Relaxed structures from a DFT study of an O vacancy in amorphous In-Ga-Zn oxide (In:Ga:Zn = 4:1:1)

They can include metastable forms and reference structures, such as a clean host or a free molecule. Learned potentials proposed many of the starting structures, and made any amorphous part.

A periodic cell (Ga12In48O101Zn12, charge +2), relaxed in r2SCAN:
173
Lattice="13.1759 0 0 0 13.1759 0 0 0 13.1759" pbc="T T T"
O 5.695 5.833 0.032
In 7.989 10.261 0.031
In 10.563 12.597 0.247
O 4.143 11.466 0.297
O 2.745 1.519 0.387
O 8.998 8.469 0.417
O 6.275 8.815 0.49
O 0.964 9.242 0.504
O 8.953 5.578 0.589
In 7.398 6.994 0.588
O 11.996 11.102 0.748
O 11.843 1.165 0.771
O 11.953 4.835 0.926
O 5.38 0.8 1.013
O 8.588 0.802 0.971
O 11.918 7.47 0.979
In 10.81 9.323 1.048
O 1.398 12.468 0.993
O 6.685 11.485 1.137
O 0.85 3.018 1.198
O 4.228 3.588 1.393
Ga 0.492 10.942 1.383
O 9.47 11.183 1.38
O 3.372 9.378 1.624
In 3.396 12.955 1.597
O 3.18 6.546 1.693
Ga 2.555 2.818 1.887
In 5.239 10.124 1.944
In 12.153 2.957 2.174
Zn 7.158 12.984 2.174
Ga 12.195 6.13 2.369
Zn 9.08 1.91 2.514
In 1.988 8.236 2.509
In 5.534 2.331 2.562
In 8.789 4.985 2.562
O 7.107 6.365 2.675
O 7.517 3.145 2.753
O 10.22 3.408 2.846
In 4.263 5.257 2.895
O 3.336 1.446 3.074
O 0.599 6.877 3.06
O 0.956 10.386 3.106
O 10.96 9.554 3.207
O 10.53 6.297 3.273
O 4.105 11.707 3.258
O 2.473 4.009 3.409
In 9.728 11.291 3.431
O 12.617 4.594 3.643
O 9.52 0.449 3.733
O 6.333 0.723 3.734
O 5.748 8.964 3.728
O 12.459 1.7 3.796
Ga 7.034 7.583 4.014
O 7.782 11.535 4
O 5.218 3.836 4.196
Zn 2.626 10.793 4.254
In 1.265 5.443 4.45
O 8.39 8.779 4.388
O 11.469 11.942 4.426
Ga 11.208 0.574 4.529
Zn 10.776 4.537 4.537
In 10.284 7.978 4.477
In 12.614 10.218 4.551
O 3.861 6.275 4.738
O 2.519 8.868 4.693
O 8.803 4.833 4.819
In 2.731 2.444 4.903
In 7.188 3.44 4.861
In 4.69 12.964 4.887
Zn 4.328 8.185 5.006
In 7.927 0.141 5.233
O 12.216 8.258 5.277
In 6.884 10.205 5.325
O 1.231 1.136 5.714
In 12.896 2.646 5.668
O 6.703 6.909 5.734
O 4.283 1.571 5.941
O 1.435 3.84 5.899
O 3.135 11.792 5.936
O 11.176 1.551 6.112
O 7.892 1.986 6.113
O 6.242 12.226 6.132
O 11.741 4.477 6.298
In 4.857 5.277 6.34
O 1.128 6.477 6.316
O 5.158 9.444 6.338
O 0.447 10.528 6.382
O 9.998 7.152 6.527
In 1.522 8.588 6.576
O 9.308 12.606 6.642
In 8.336 5.733 6.689
O 6.68 4.339 6.789
In 12.216 6.827 6.784
In 1.656 12.884 7.079
O 7.857 9.643 7.241
O 10.394 9.946 7.324
Zn 3.962 10.615 7.395
O 3.762 3.938 7.646
Zn 1.83 4.841 7.57
O 4.61 6.855 7.638
In 6.258 8.107 7.615
Ga 4.09 2.103 7.732
Ga 9.332 8.47 7.738
Zn 12.238 10.066 7.74
Ga 9.022 11.23 7.813
In 10.495 0.758 7.884
In 7.545 2.793 8.017
O 9.251 4.324 8.049
Ga 11.114 4.362 8.04
Zn 6.064 12.842 7.981
O 0.014 8.33 8.16
O 2.762 9.183 8.23
O 5.789 1.573 8.435
O 7.993 7.039 8.377
O 12.522 0.766 8.54
O 2.826 1.003 8.457
O 11.9 5.928 8.618
O 4.607 11.778 8.827
O 1.361 11.896 8.84
O 7.566 11.89 8.95
O 8.982 1.545 9.126
O 2.098 6.22 9.133
O 1.352 3.745 9.191
O 10.25 11.972 9.152
O 11.334 3.152 9.383
In 3.724 7.553 9.398
O 5.534 8.853 9.493
O 9.564 8.572 9.641
Zn 6.088 10.765 9.645
In 1.346 9.922 9.674
In 0.108 2.302 9.812
In 0.191 6.78 9.808
O 12.433 10.519 9.765
O 7.265 3.614 10.036
In 12.634 12.549 10.071
In 2.987 12.799 10.102
In 9.395 3.649 10.25
In 3.037 4.49 10.176
Ga 8.673 7.015 10.174
Zn 5.93 1.791 10.395
In 8.872 12.931 10.44
O 4.512 5.974 10.644
In 10.581 10.078 10.641
O 4.568 3.256 10.911
O 9.755 5.699 10.88
O 0.986 0.541 11.01
O 0.963 8.336 10.997
O 2.472 10.976 11.083
O 4.553 0.509 11.284
O 11.048 0.172 11.437
In 6.176 4.8 11.427
O 7.286 7.034 11.377
O 7.286 0.598 11.547
In 5.825 8.559 11.584
O 6.471 10.635 11.559
O 12.927 2.814 11.844
O 12.691 6.287 11.823
O 3.762 8.265 11.82
O 9.333 11.287 11.848
O 9.462 2.716 12.103
O 11.364 8.877 12.12
Zn 11.2 2.018 12.242
O 2.325 4.95 12.177
Ga 13.027 8.171 12.516
In 5.737 12.428 12.519
Ga 7.943 1.911 12.78
In 4.515 2.274 12.759
O 6.535 3.047 12.782
In 0.426 4.548 12.803
In 10.678 6.189 12.782
In 2.86 9.925 12.793
In 3.721 6.376 12.852
In 0.717 1.067 13.08

A periodic cell (Ga12In48O101Zn12, charge +2), relaxed in HSE06:
173
Lattice="13.1759 0 0 0 13.1759 0 0 0 13.1759" pbc="T T T"
In 7.983 10.289 0.025
In 10.609 12.576 0.234
O 4.122 11.478 0.297
O 2.737 1.526 0.396
O 8.982 8.52 0.429
O 6.271 8.818 0.484
O 0.971 9.261 0.466
O 8.972 5.612 0.59
In 7.415 7.015 0.574
O 11.854 1.167 0.777
O 11.994 11.092 0.805
O 11.959 4.844 0.915
O 5.362 0.805 1.023
O 8.554 0.837 0.978
O 11.902 7.475 0.951
In 10.802 9.323 1.039
O 1.39 12.471 1.005
O 6.663 11.477 1.136
O 0.848 3.027 1.215
O 4.226 3.579 1.419
Ga 0.506 10.928 1.384
O 9.464 11.232 1.359
O 3.357 9.392 1.625
In 3.382 12.958 1.604
O 3.248 6.563 1.728
Ga 2.551 2.816 1.902
In 5.233 10.108 1.935
Zn 7.136 13.016 2.12
In 12.156 2.959 2.185
Ga 12.186 6.149 2.354
Zn 9.075 1.918 2.522
In 2.025 8.218 2.536
In 5.532 2.329 2.583
In 8.792 4.995 2.55
O 7.153 6.393 2.661
O 7.513 3.156 2.763
O 10.219 3.421 2.816
In 4.238 5.232 2.94
O 0.626 6.851 3.018
O 3.302 1.452 3.079
O 0.947 10.36 3.105
O 10.922 9.552 3.192
O 10.524 6.306 3.258
O 4.083 11.716 3.253
O 2.461 4.013 3.437
In 9.731 11.307 3.4
O 12.59 4.615 3.615
O 9.521 0.459 3.744
O 6.329 0.705 3.719
O 5.766 8.976 3.724
O 12.428 1.727 3.826
Ga 7.034 7.578 4.018
O 7.818 11.517 4.04
O 5.232 3.815 4.192
Zn 2.611 10.787 4.252
O 8.384 8.761 4.42
O 11.469 11.93 4.395
Ga 11.207 0.555 4.536
Zn 10.77 4.53 4.527
In 1.197 5.412 4.451
In 10.263 7.97 4.461
In 12.59 10.194 4.524
O 2.541 8.854 4.689
O 8.803 4.841 4.818
O 3.946 6.282 4.751
In 2.711 2.439 4.915
In 7.203 3.451 4.859
In 4.702 12.94 4.872
Zn 4.357 8.193 5.003
In 7.927 0.134 5.227
O 12.188 8.232 5.232
In 6.909 10.193 5.335
O 1.232 1.125 5.733
In 12.879 2.6 5.715
O 6.723 6.909 5.744
O 4.246 1.521 5.923
O 1.39 3.821 5.898
O 3.149 11.77 5.936
O 11.199 1.471 6.147
O 7.863 1.978 6.101
O 6.241 12.222 6.12
O 11.722 4.418 6.294
In 4.895 5.285 6.342
O 1.112 6.48 6.283
O 5.191 9.431 6.349
O 0.438 10.463 6.336
O 10.005 7.149 6.531
In 1.518 8.577 6.557
In 8.345 5.739 6.691
O 9.28 12.603 6.659
O 6.704 4.339 6.786
In 12.215 6.849 6.771
In 1.758 12.911 7.084
O 7.865 9.638 7.254
O 10.393 9.951 7.33
Zn 3.972 10.586 7.396
O 3.764 3.913 7.524
Zn 1.858 4.784 7.581
In 6.275 8.101 7.631
Ga 4.121 2.103 7.703
O 4.652 6.833 7.663
Ga 9.347 8.47 7.738
Zn 12.244 10.069 7.724
Ga 9.006 11.218 7.814
In 10.477 0.715 7.905
In 7.564 2.789 8.009
O 9.248 4.327 8.05
Ga 11.107 4.37 8.038
Zn 6.057 12.836 7.972
O 0.004 8.323 8.136
O 2.746 9.156 8.223
O 5.804 1.583 8.43
O 8.01 7.048 8.38
O 2.884 0.992 8.455
O 12.47 0.806 8.619
O 11.937 5.92 8.582
O 4.6 11.771 8.82
O 1.374 11.918 8.819
O 7.546 11.88 8.949
O 8.983 1.54 9.125
O 2.087 6.194 9.142
O 1.411 3.681 9.215
O 10.215 11.961 9.163
O 11.33 3.22 9.428
In 3.724 7.523 9.379
O 5.513 8.842 9.497
O 9.597 8.575 9.636
In 1.356 9.945 9.658
O 12.444 10.554 9.747
Zn 6.068 10.76 9.651
In 0.074 2.335 9.845
In 0.186 6.805 9.786
O 7.262 3.633 10.027
In 12.672 12.565 10.091
In 2.995 12.804 10.106
Ga 8.682 7.04 10.181
In 9.384 3.672 10.255
In 2.99 4.508 10.267
Zn 5.912 1.803 10.397
In 8.831 12.91 10.431
In 10.587 10.102 10.62
O 4.488 5.971 10.654
O 4.533 3.262 10.937
O 9.75 5.713 10.887
O 0.998 0.554 11.028
O 0.943 8.358 10.958
O 2.478 10.979 11.069
O 4.549 0.511 11.291
In 6.148 4.785 11.413
O 7.3 7.09 11.375
O 11.089 0.143 11.461
O 7.277 0.585 11.548
In 5.819 8.568 11.586
O 6.448 10.644 11.568
O 12.698 6.304 11.808
O 9.321 11.287 11.827
O 12.929 2.826 11.868
O 3.77 8.264 11.858
O 9.456 2.704 12.081
O 11.378 8.944 12.118
Zn 11.195 2.004 12.249
O 2.316 4.997 12.239
Ga 13.021 8.198 12.489
In 5.713 12.425 12.522
O 6.517 3.029 12.742
Ga 7.936 1.909 12.764
In 4.509 2.268 12.777
In 0.421 4.559 12.818
In 10.698 6.161 12.774
In 2.861 9.931 12.785
In 3.752 6.396 12.892
In 0.72 1.07 13.091
O 5.725 5.845 13.169

A periodic cell (Ga12In48O101Zn12, charge +2), relaxed in r2SCAN:
173
Lattice="13.1759 0 0 0 13.1759 0 0 0 13.1759" pbc="T T T"
In 8.029 10.474 0.037
In 10.776 12.558 0.187
O 3.989 11.359 0.28
O 2.475 1.554 0.394
O 11.668 4.278 0.432
O 5.347 5.927 0.392
O 1.614 6.686 0.374
O 6.337 8.912 0.386
O 8.996 8.713 0.529
O 0.919 9.301 0.534
In 7.368 7.117 0.614
O 5.032 0.805 0.701
O 8.924 5.737 0.689
O 1.274 12.404 0.842
O 11.177 1.318 1.066
O 11.911 7.12 1.09
In 10.938 9.034 1.108
O 11.795 10.984 1.144
O 6.552 11.556 1.063
O 7.969 1.345 1.215
O 3.561 8.872 1.272
O 0.883 3.37 1.391
O 4.251 3.448 1.449
Ga 0.421 10.91 1.404
O 9.198 11.847 1.379
In 3.235 12.953 1.532
In 5.127 10.132 1.812
In 6.043 2.201 1.877
Ga 2.542 2.788 1.987
Zn 9.574 1.774 2.211
In 12.179 3.152 2.247
In 2.072 7.883 2.183
Zn 7.443 12.768 2.241
In 4.947 5.232 2.587
In 8.699 5.073 2.654
O 7.002 6.519 2.678
O 6.897 3.839 2.788
Ga 12.164 6.385 2.77
O 10.12 3.513 2.897
O 3.083 1.242 3.108
O 0.993 10.541 3.118
O 4.088 11.659 3.116
O 10.921 9.528 3.237
O 0.573 7.15 3.332
In 9.906 11.404 3.291
O 3.514 6.675 3.418
O 6.368 0.816 3.536
O 2.547 3.914 3.498
O 10.441 6.42 3.513
O 12.605 4.782 3.617
O 5.76 9.07 3.61
O 9.613 0.53 3.717
O 12.438 1.88 3.853
O 7.926 11.596 3.933
Ga 6.983 7.679 4.069
Zn 2.622 10.849 4.211
In 1.489 5.484 4.334
O 8.313 8.879 4.432
O 11.572 12 4.409
In 12.693 10.232 4.526
Ga 11.277 0.634 4.554
Zn 10.644 4.523 4.611
Zn 4.237 8.271 4.566
In 4.68 13.122 4.621
O 5.069 4.531 4.656
In 10.181 8.132 4.693
O 2.526 9.002 4.824
In 2.61 2.365 4.897
In 6.901 3.52 4.891
O 8.665 4.819 4.861
In 7.974 0.239 5.137
In 6.883 10.333 5.261
O 12.131 8.393 5.419
O 1.113 1.129 5.744
O 4.361 1.724 5.795
In 12.873 2.706 5.78
O 6.711 6.941 5.756
O 3.185 11.896 5.807
O 1.417 3.879 5.901
O 6.221 12.322 5.935
O 7.731 2.047 6.038
O 11.143 1.6 6.143
O 5.183 9.465 6.198
O 11.701 4.539 6.292
O 1.192 6.49 6.253
O 0.451 10.612 6.389
In 4.864 5.215 6.577
In 1.601 8.592 6.608
O 9.29 12.624 6.6
In 8.328 5.739 6.741
In 12.264 6.819 6.747
O 9.969 7.182 6.652
In 1.573 12.741 6.939
O 6.703 4.374 6.984
Zn 3.965 10.621 7.205
O 7.862 9.665 7.255
Zn 1.728 4.891 7.537
In 6.234 8.161 7.505
O 10.377 9.929 7.497
Ga 4.106 2.024 7.624
O 4.527 6.926 7.563
Zn 12.252 10.026 7.7
O 3.755 3.866 7.833
Ga 9.046 11.257 7.795
Zn 6.03 12.812 7.801
In 10.504 0.739 7.9
Ga 9.278 8.472 7.902
In 7.533 2.766 8.023
O 9.265 4.32 8.065
Ga 11.109 4.4 8.062
O 2.859 0.865 8.216
O 0.105 8.323 8.162
O 2.835 9.204 8.23
O 5.789 1.512 8.371
O 12.516 0.752 8.538
O 7.942 7.047 8.455
O 11.917 5.964 8.596
O 4.631 11.716 8.689
O 1.351 11.764 8.73
O 7.523 11.898 8.849
O 8.941 1.538 9.086
O 1.223 3.828 9.14
O 2.169 6.203 9.113
O 10.233 12.132 9.177
O 11.349 3.161 9.376
In 3.753 7.583 9.41
O 5.627 8.818 9.451
In 1.316 9.8 9.638
Zn 6.083 10.744 9.555
In 0.104 2.294 9.8
In 0.245 6.674 9.811
O 9.494 8.533 9.836
O 12.399 10.438 9.75
In 3.015 12.708 9.893
In 3.102 4.36 9.974
In 12.833 12.463 9.962
O 7.291 3.584 10.11
In 9.404 3.545 10.216
Zn 5.823 1.653 10.33
Ga 8.593 6.925 10.25
In 8.677 12.885 10.345
O 4.528 5.896 10.644
O 1.283 0.627 10.66
O 4.644 3.167 10.799
In 10.723 9.898 10.837
O 9.685 5.596 10.919
O 1.044 8.216 11.004
O 2.372 10.958 11.018
O 4.443 0.44 11.161
O 7.198 0.588 11.531
In 6.135 4.761 11.477
O 7.188 6.905 11.496
In 5.854 8.632 11.547
O 6.523 10.726 11.484
O 3.79 8.268 11.587
O 12.723 6.097 11.767
O 9.511 11.382 11.831
O 9.497 2.347 11.932
O 13.032 2.635 11.895
O 12.14 12.981 11.889
O 2.554 4.444 12.073
O 11.582 8.653 12.263
In 5.56 12.419 12.482
Ga 7.853 1.975 12.643
In 4.123 2.372 12.62
In 3.501 6.338 12.6
Ga 0.158 7.808 12.648
In 0.725 0.793 12.676
Zn 11.242 2.549 12.683
In 2.763 9.829 12.676
In 0.593 4.508 12.83
In 10.723 5.952 12.763
O 6.46 3.146 12.874

A periodic cell (Ga12In48O101Zn12, charge +2), relaxed in HSE06:
173
Lattice="13.1759 0 0 0 13.1759 0 0 0 13.1759" pbc="T T T"
In 8.025 10.498 0.028
In 10.797 12.55 0.2
O 5.4 5.91 0.303
O 3.986 11.39 0.271
O 2.464 1.602 0.401
O 11.685 4.291 0.436
O 1.687 6.728 0.36
O 6.33 8.914 0.378
O 0.912 9.359 0.434
O 8.996 8.764 0.541
In 7.413 7.153 0.582
O 5.018 0.827 0.704
O 8.973 5.792 0.681
O 1.278 12.419 0.847
O 6.553 11.568 1.048
O 11.168 1.321 1.075
O 11.949 7.15 1.094
In 10.945 9.039 1.093
O 11.809 10.969 1.113
O 7.947 1.356 1.213
O 3.502 8.992 1.332
Ga 0.436 10.902 1.387
O 9.21 11.858 1.379
O 0.888 3.44 1.451
O 4.26 3.475 1.506
In 3.226 12.977 1.528
In 5.134 10.155 1.806
In 6.045 2.209 1.893
Ga 2.543 2.825 2.029
Zn 9.559 1.776 2.208
In 2.229 7.726 2.21
Zn 7.438 12.778 2.239
In 12.167 3.139 2.25
In 8.742 5.105 2.63
In 5.071 5.244 2.583
O 7.065 6.554 2.652
O 6.927 3.859 2.774
Ga 12.184 6.402 2.76
O 10.109 3.521 2.872
O 3.022 1.253 3.094
O 0.952 10.588 3.125
O 4.078 11.686 3.105
O 10.915 9.538 3.218
O 3.774 6.737 3.324
O 0.674 7.015 3.291
In 9.862 11.376 3.29
O 6.342 0.818 3.532
O 10.454 6.448 3.478
O 2.505 3.898 3.593
O 12.526 4.776 3.628
O 5.821 9.129 3.604
O 9.57 0.544 3.722
O 12.377 1.9 3.892
O 7.909 11.612 3.936
Ga 7.027 7.716 4.045
Zn 2.615 10.81 4.168
In 1.305 5.337 4.421
O 8.356 8.912 4.435
O 11.51 11.989 4.402
Ga 11.229 0.619 4.549
In 12.663 10.255 4.515
Zn 10.655 4.505 4.614
Zn 4.306 8.285 4.573
In 4.679 13.098 4.622
O 5.127 4.535 4.666
In 10.202 8.13 4.671
O 2.556 8.959 4.811
In 2.526 2.284 4.907
In 6.954 3.562 4.887
O 8.695 4.843 4.856
In 7.948 0.253 5.138
O 12.17 8.35 5.339
In 6.896 10.338 5.263
O 1.052 1.04 5.749
O 6.778 6.976 5.735
O 4.283 1.672 5.787
O 3.192 11.843 5.787
In 12.816 2.611 5.864
O 6.209 12.319 5.927
O 7.7 2.06 6.038
O 1.339 3.778 5.971
O 11.105 1.519 6.171
O 5.215 9.441 6.194
O 11.687 4.48 6.321
O 1.152 6.444 6.268
O 0.443 10.594 6.362
In 4.87 5.167 6.587
O 9.998 7.196 6.641
In 1.581 8.576 6.566
O 9.226 12.623 6.61
In 8.349 5.755 6.739
In 12.249 6.859 6.769
In 1.613 12.677 6.917
O 6.732 4.396 6.992
Zn 3.971 10.575 7.194
O 7.866 9.668 7.253
In 6.255 8.139 7.497
O 10.38 9.942 7.458
Ga 4.09 2 7.613
Zn 1.697 4.847 7.569
O 4.569 6.888 7.556
Zn 12.253 10.051 7.713
O 3.746 3.84 7.826
Ga 9.017 11.243 7.789
Zn 6.012 12.806 7.802
In 10.443 0.702 7.922
Ga 9.294 8.488 7.885
In 7.527 2.781 8.033
O 9.265 4.339 8.076
Ga 11.106 4.417 8.087
O 0.098 8.335 8.127
O 2.863 0.819 8.198
O 2.812 9.164 8.202
O 5.779 1.522 8.364
O 7.974 7.068 8.441
O 12.418 0.79 8.634
O 11.949 5.971 8.593
O 4.611 11.696 8.668
O 1.316 11.761 8.719
O 7.49 11.887 8.852
O 8.918 1.548 9.1
O 2.169 6.181 9.124
O 1.241 3.783 9.182
O 10.173 12.109 9.169
In 3.762 7.559 9.379
O 5.616 8.798 9.438
O 11.341 3.242 9.455
In 1.321 9.8 9.621
Zn 6.049 10.733 9.557
In 0.06 2.309 9.85
In 0.256 6.67 9.82
O 9.518 8.554 9.813
O 12.392 10.456 9.763
In 3.008 12.696 9.885
In 3.103 4.345 9.989
In 12.839 12.471 9.979
O 7.287 3.633 10.116
In 9.384 3.588 10.235
Ga 8.614 6.957 10.244
Zn 5.784 1.644 10.329
In 8.635 12.86 10.339
O 4.526 5.884 10.62
O 1.277 0.619 10.656
O 4.628 3.162 10.83
In 10.73 9.894 10.85
O 9.705 5.636 10.924
O 1.018 8.223 10.965
O 2.405 10.935 10.983
O 4.439 0.412 11.144
O 7.198 0.594 11.531
In 6.127 4.771 11.495
O 7.212 6.957 11.479
In 5.85 8.639 11.54
O 6.508 10.73 11.486
O 3.797 8.267 11.59
O 12.773 6.096 11.789
O 9.514 11.381 11.829
O 13.043 2.619 11.939
O 12.15 12.983 11.906
O 9.472 2.422 11.961
O 2.555 4.457 12.082
O 11.557 8.611 12.25
In 5.546 12.431 12.483
Ga 7.838 1.983 12.642
In 3.529 6.33 12.563
Ga 0.188 7.834 12.645
In 0.751 0.778 12.668
In 4.128 2.405 12.662
Zn 11.23 2.557 12.699
In 2.775 9.845 12.675
In 0.606 4.49 12.845
In 10.767 5.973 12.751
O 6.436 3.138 12.877

A periodic cell (Ga12In48O101Zn12, charge +2), relaxed in r2SCAN:
173
Lattice="13.1759 0 0 0 13.1759 0 0 0 13.1759" pbc="T T T"
In 10.742 12.456 0.098
O 2.583 1.418 0.328
O 6.591 8.634 0.309
O 1.674 6.423 0.411
O 4.05 11.3 0.351
O 1.088 9.247 0.568
O 5.098 0.742 0.705
O 8.97 5.687 0.655
In 7.122 6.633 0.667
O 11.871 10.836 0.737
O 11.688 1.185 0.771
O 5.121 5.964 0.777
O 12.172 7.388 0.902
O 1.226 12.442 0.901
O 11.945 4.836 0.972
In 10.9 8.963 1.141
O 6.659 11.467 1.067
O 7.81 1.491 1.183
O 0.806 2.945 1.226
O 4.181 3.359 1.315
Ga 0.444 10.868 1.292
O 3.647 8.842 1.436
In 3.256 12.916 1.531
O 9.065 9.723 1.593
O 9.46 12.617 1.709
In 5.934 2.215 1.936
Ga 2.525 2.672 1.912
In 5.193 10.135 1.913
Zn 9.537 1.469 2.091
In 12.126 3.053 2.224
Zn 7.396 12.829 2.208
Ga 12.306 6.076 2.451
In 2.079 8.265 2.599
O 10.057 3.261 2.719
In 4.543 5.064 2.728
In 9.059 5.118 2.713
O 7.451 6.557 2.748
O 6.513 3.974 2.846
O 1.027 10.457 3.043
O 3.133 1.278 3.134
O 2.581 4.027 3.238
O 10.624 6.525 3.174
O 0.546 7.07 3.207
O 11.19 9.503 3.232
In 9.665 11.03 3.161
O 4.064 11.653 3.179
O 6.297 0.822 3.584
O 12.843 4.573 3.637
O 3.49 6.71 3.698
O 5.868 9.077 3.671
O 12.456 1.673 3.751
O 7.838 11.646 3.917
O 9.477 1.011 4.01
Ga 7.212 7.779 4.019
In 1.555 5.589 4.312
Zn 2.575 10.928 4.324
O 11.283 11.956 4.341
Ga 11.213 0.578 4.524
O 8.542 9.012 4.457
In 12.668 10.38 4.461
In 10.378 8.047 4.557
In 4.618 13.091 4.699
O 8.677 4.565 4.796
Zn 4.325 8.257 4.752
O 2.511 9.022 4.768
In 2.854 2.592 4.885
Zn 9.635 2.857 4.895
In 6.685 3.551 4.869
O 4.675 4.241 4.872
In 7.878 0.211 5.16
In 6.896 10.32 5.317
In 12.95 2.959 5.408
O 12.173 8.546 5.621
O 6.842 6.992 5.673
O 1.222 1.409 5.811
O 1.656 4.067 5.803
O 4.356 1.61 5.932
O 7.816 2.141 5.941
O 3.076 11.952 5.924
O 11.068 1.859 6
O 6.194 12.278 5.993
O 5.122 9.445 6.228
O 1.143 6.61 6.294
O 0.428 10.755 6.307
O 12.069 4.569 6.472
O 9.971 7.174 6.526
In 8.384 5.675 6.62
In 1.538 8.673 6.625
O 9.247 12.716 6.629
In 4.72 5.083 6.747
In 12.222 6.736 6.703
O 6.668 4.386 6.909
In 1.398 12.94 7.061
O 7.792 9.657 7.238
Zn 12.155 9.887 7.344
Zn 3.908 10.644 7.284
Zn 1.522 4.93 7.528
O 4.481 6.897 7.546
In 6.221 8.084 7.479
O 10.317 9.938 7.576
Ga 4.059 1.887 7.749
In 10.54 0.906 7.815
Ga 9.209 8.447 7.79
Ga 9.088 11.333 7.836
O 9.367 4.252 7.89
Zn 6.103 12.701 7.887
In 7.517 2.738 7.954
O 3.742 3.716 7.966
Ga 11.221 4.385 8.076
O 5.818 1.418 8.349
O 7.919 6.944 8.346
O 0.06 8.506 8.288
O 2.757 9.232 8.26
O 12.594 0.73 8.369
O 2.74 0.857 8.456
O 11.803 6.072 8.642
O 4.649 11.685 8.754
O 1.135 11.777 8.828
O 7.629 11.859 8.984
O 10.362 12.222 9.039
O 8.959 1.563 9.058
O 1.123 3.798 9.094
O 2.079 6.192 9.14
O 11.341 3.056 9.325
In 3.662 7.591 9.392
O 5.593 8.732 9.443
Zn 6.103 10.681 9.598
O 9.332 8.488 9.712
In 1.113 9.829 9.734
In 0.098 2.214 9.804
O 7.347 3.647 9.858
In 0.157 6.705 9.852
In 12.426 12.465 9.941
In 2.989 4.274 9.959
In 2.837 12.605 10.038
In 9.419 3.572 10.137
Ga 8.555 6.835 10.164
Zn 5.76 1.409 10.288
In 8.928 12.968 10.431
O 12.329 10.473 10.47
O 4.604 3.009 10.627
O 4.426 5.808 10.623
O 9.716 5.577 10.807
In 10.536 9.656 10.916
O 0.823 0.458 10.951
O 2.475 10.781 11.014
In 6.088 4.634 11.096
O 0.905 8.199 11.126
O 4.388 0.307 11.193
O 10.933 0.251 11.398
O 7.104 6.657 11.394
O 7.234 0.605 11.5
In 5.867 8.441 11.516
O 6.409 10.576 11.534
O 3.799 8.12 11.662
O 12.884 2.802 11.848
O 12.685 6.041 11.766
O 9.391 11.216 11.893
O 9.363 2.718 12.047
O 2.548 4.252 12.067
Zn 11.127 2.092 12.26
O 10.201 8.257 12.41
In 4.164 2.346 12.55
In 5.607 12.363 12.506
Ga 7.748 2.08 12.608
In 3.515 6.156 12.642
O 6.343 3.255 12.694
In 10.694 6.101 12.677
In 2.899 9.735 12.729
Ga 0.428 7.607 12.846
In 0.579 4.499 12.885
In 0.583 1.077 13.028
In 7.965 10.235 13.131
